Relaxed crystal structures

TaVN2 (P63/mmc), relaxed in r2SCAN:
{"group": "P6_3/mmc", "cell": {"a": 2.964, "c": 10.429}, "sites": [["V", "2a", 0, 0, 0], ["Ta", "2d", "1/3", "2/3", 0.75], ["N", "4f", "1/3", "2/3", 0.1206]]}

TaBe2 (P63/mmc), relaxed in r2SCAN:
{"group": "P6_3/mmc", "cell": {"a": 4.619, "c": 7.443}, "sites": [["Ta", "4f", "1/3", "2/3", 0.0664], ["Be", "2a", 0, 0, 0], ["Be", "6h", 0.8274, 0.6548, 0.25]]}

TaV2N2 (P63/mmc), relaxed in r2SCAN:
{"group": "P6_3/mmc", "cell": {"a": 2.93, "c": 14.496}, "sites": [["V", "4f", "1/3", "2/3", 0.0744], ["Ta", "2d", "1/3", "2/3", 0.75], ["N", "4e", 0, 0, 0.1545]]}

TaV2C2 (P63/mmc), relaxed in r2SCAN:
{"group": "P6_3/mmc", "cell": {"a": 3.008, "c": 14.126}, "sites": [["V", "4f", "1/3", "2/3", 0.079], ["Ta", "2d", "1/3", "2/3", 0.75], ["C", "4e", 0, 0, 0.1501]]}

TaV2C2 (P63/mmc), no spin, relaxed in r2SCAN:
{"group": "P6_3/mmc", "cell": {"a": 3.008, "c": 14.126}, "sites": [["V", "4f", "1/3", "2/3", 0.079], ["Ta", "2d", "1/3", "2/3", 0.75], ["C", "4e", 0, 0, 0.1501]]}

Ta2CoBe3 (P63/mmc), relaxed in r2SCAN:
{"group": "P6_3/mmc", "cell": {"a": 4.626, "c": 7.567}, "sites": [["Ta", "4f", "1/3", "2/3", 0.0598], ["Co", "2a", 0, 0, 0], ["Be", "6h", 0.8335, 0.667, 0.25]]}

Ta2NiBe3 (P63/mmc), relaxed in r2SCAN:
{"group": "P6_3/mmc", "cell": {"a": 4.655, "c": 7.473}, "sites": [["Ta", "4f", "1/3", "2/3", 0.0623], ["Ni", "2a", 0, 0, 0], ["Be", "6h", 0.8326, 0.6652, 0.25]]}

Ti2TaC2 (P63/mmc), relaxed in r2SCAN:
{"group": "P6_3/mmc", "cell": {"a": 3.095, "c": 14.918}, "sites": [["Ti", "4f", "1/3", "2/3", 0.086], ["Ta", "2d", "1/3", "2/3", 0.75], ["C", "4e", 0, 0, 0.1582]]}
